Relaxed point defects in Nb6C5 (C2/m)

Each is one defect in a periodic cell, named by the atoms that it adds and removes. Nearby atoms may have rearranged, and its site needn't be the most stable one. Unless it was free, the lattice is the bulk crystal's, which may come from another functional.

One interstitial Be atom (BeC30Nb36), relaxed in r2SCAN with the lattice free:
67
Lattice="0 9.5214 0 8.2563 -4.7607 -0.0127 3.6851 0 -10.3395" pbc="T T T"
C 9.186 -3.163 -10.34
C 3.701 -0.001 -10.327
C 9.197 -0.001 -10.344
C 6.44 1.589 -10.342
C 3.695 3.194 -10.322
C 9.186 3.16 -10.34
C 6.424 4.76 -10.337
C 3.695 6.326 -10.322
C 6.44 7.931 -10.342
Nb 10.056 -1.684 -9.08
Nb 7.466 -0.001 -9.13
Nb 4.555 1.699 -9.075
Nb 10.056 1.682 -9.08
Nb 7.305 3.076 -9.074
Nb 4.719 4.76 -9.114
Nb 10.226 4.76 -9.126
Nb 7.305 6.443 -9.074
Nb 4.555 7.82 -9.075
C 8.27 -1.565 -7.767
C 2.769 1.571 -7.766
C 8.27 1.563 -7.767
C 5.516 3.187 -7.754
C 5.516 6.332 -7.754
C 2.769 7.948 -7.766
Nb 9.236 -3.078 -6.459
Nb 6.485 -1.684 -6.454
Nb 6.485 1.682 -6.454
Nb 9.236 3.076 -6.459
Nb 3.565 -0.001 -6.407
Nb 9.074 -0.001 -6.403
Nb 3.729 3.06 -6.445
Nb 6.314 4.76 -6.408
Nb 3.729 6.46 -6.445
C 7.354 -3.163 -5.193
C 4.59 -1.567 -5.199
C 10.1 -1.591 -5.191
C 1.86 -0.001 -5.183
C 7.344 -0.001 -5.189
C 4.59 1.565 -5.199
C 10.1 1.589 -5.191
C 7.354 3.16 -5.193
C 4.583 4.76 -5.193
Nb 5.613 -0.001 -3.975
Nb 2.851 4.76 -3.971
Nb 8.36 4.76 -3.96
Nb 8.226 -1.665 -3.915
Nb 2.71 1.679 -3.904
Nb 8.226 1.662 -3.915
Nb 5.464 3.078 -3.897
Nb 5.464 6.441 -3.897
Nb 2.71 7.84 -3.904
C 6.428 -1.557 -2.597
C 0.934 1.573 -2.589
C 6.428 1.555 -2.597
C 3.665 3.185 -2.592
Be 6.428 4.76 -2.597
C 3.665 6.334 -2.592
C 0.934 7.946 -2.589
Nb 7.392 -3.08 -1.296
Nb 4.629 -1.665 -1.279
Nb 4.629 1.662 -1.279
Nb 1.889 3.079 -1.277
Nb 7.392 3.078 -1.296
Nb 1.889 6.44 -1.277
Nb 1.748 -0.001 -1.21
Nb 7.242 -0.001 -1.219
Nb 4.495 4.76 -1.234
